Relaxed structures: In0.0625Al0.6875Ga0.25Sb/GaAs0.0625Sb0.9375 on GaAs0.0625Sb0.9375(001)

Each layer is strained to the substrate's lattice, and an alloy is one quasirandom cell.

Bulk In0.0625Al0.6875Ga0.25Sb, strained in its (001) plane (11 Al, 4 Ga, 1 In and 16 Sb atoms), relaxed in r2SCAN+rVV10:
32
Lattice="8.5984 0 0 0 8.5984 0 0 0 12.5283" pbc="T T T"
Al 0.009 4.314 0.802
Ga 4.292 4.309 0.81
Al 0.008 8.585 0.806
Al 4.29 8.583 0.812
Sb 6.447 0.007 2.363
Sb 2.157 4.311 2.363
Sb 6.44 4.294 2.355
Sb 2.15 8.588 2.372
Al 2.152 2.152 3.916
Ga 6.438 2.153 3.92
Al 2.154 6.447 3.919
Al 6.44 6.448 3.921
Sb 4.303 2.15 5.486
Sb 8.59 2.152 5.468
Sb 0.009 6.447 5.458
Sb 4.287 6.45 5.479
Al 0.014 4.308 7.02
Ga 4.289 4.307 7.023
Al 0.015 8.59 7.021
Ga 4.29 8.592 7.024
Sb 6.443 4.379 8.532
Sb 6.442 8.517 8.536
Sb 2.162 0.002 8.605
Sb 2.159 4.298 8.601
Al 2.16 2.153 10.174
In 6.443 2.152 10.177
Al 2.158 6.446 10.175
Al 6.437 6.445 10.177
Sb 8.595 6.45 11.738
Sb 0.086 2.149 11.812
Sb 4.22 2.155 11.828
Sb 4.299 6.439 11.759

A superlattice of the two layers (17 Al, 2 As, 30 Ga, 1 In and 46 Sb atoms), relaxed in r2SCAN:
96
Lattice="8.5984 0 0 0 8.5984 0 0 0 37.0356" pbc="T T T"
Al 4.305 0.006 0.813
Al 8.594 0.007 0.813
Al 0.022 4.293 0.768
Ga 4.282 4.293 0.766
Sb 2.16 4.29 2.341
Sb 6.441 4.292 2.318
Sb 2.152 0.01 2.359
Sb 6.447 0.011 2.378
Al 2.153 2.154 3.919
Ga 6.439 2.166 3.916
Al 2.156 6.445 3.886
Al 6.442 6.438 3.908
Sb 0.016 6.443 5.442
Sb 4.304 2.154 5.485
Sb 8.59 2.155 5.468
Sb 4.283 6.445 5.461
Al 0.018 4.311 7.018
Ga 4.287 4.311 7.02
Al 0.017 8.585 7.014
Ga 4.29 8.588 7.015
Sb 6.444 4.381 8.528
Sb 6.444 8.514 8.531
Sb 2.162 0.001 8.606
Sb 2.159 4.298 8.603
Al 2.162 2.155 10.178
In 6.444 2.151 10.177
Al 2.158 6.443 10.178
Al 6.437 6.444 10.175
Sb 8.592 6.445 11.737
Sb 0.085 2.152 11.818
Sb 4.221 2.157 11.837
Sb 4.302 6.435 11.761
Al 0.001 4.316 13.342
Al 0.01 8.58 13.33
Al 4.288 8.579 13.341
Ga 4.298 4.312 13.358
Sb 6.45 0.001 14.883
Sb 2.151 4.32 14.898
Sb 6.444 4.295 14.925
Sb 2.146 8.577 14.901
Al 2.148 2.151 16.427
Ga 6.443 2.123 16.467
Al 2.15 6.448 16.471
Al 6.445 6.473 16.477
Sb 0.01 2.131 18.001
Sb 4.282 2.128 18.004
Sb 0.01 6.47 18.026
Sb 4.286 6.473 18.029
Ga 4.299 4.294 19.512
Ga 8.596 4.294 19.512
Ga 0.093 0.007 19.598
Ga 4.203 0.007 19.602
As 2.147 0.005 21.042
Sb 6.448 0.005 21.045
Sb 2.148 4.294 21.035
Sb 6.448 4.296 21.045
Ga 2.147 2.056 22.491
Ga 2.147 6.543 22.483
Ga 6.448 2.145 22.572
Ga 6.447 6.455 22.566
Sb 0.015 2.132 24.069
Sb 4.281 2.132 24.068
Sb 0.015 6.467 24.065
Sb 4.281 6.467 24.064
Ga -0.001 0 25.62
Ga 4.297 0 25.619
Ga 0.012 4.3 25.59
Ga 4.285 4.3 25.59
Sb 2.149 0 27.146
Sb 6.448 0 27.146
Sb 2.148 4.3 27.138
Sb 6.448 4.3 27.145
Ga 6.448 2.133 28.696
Ga 2.148 2.152 28.67
Ga 2.148 6.447 28.67
Ga 6.448 6.466 28.696
Sb 0.017 2.132 30.222
Sb 4.28 2.133 30.22
Sb 0.017 6.466 30.221
Sb 4.281 6.465 30.22
Ga 0.002 4.3 31.718
Ga 4.297 4.3 31.718
Ga 4.201 -0.001 31.798
Ga 0.098 8.598 31.803
Sb 2.15 4.301 33.242
Sb 6.449 4.3 33.245
As 2.152 8.597 33.247
Sb 6.446 8.597 33.244
Ga 2.154 2.056 34.686
Ga 2.154 6.543 34.693
Ga 6.448 2.146 34.769
Ga 6.448 6.453 34.773
Sb 0.021 2.129 36.264
Sb 4.283 2.135 36.27
Sb 0.019 6.47 36.275
Sb 4.284 6.463 36.281
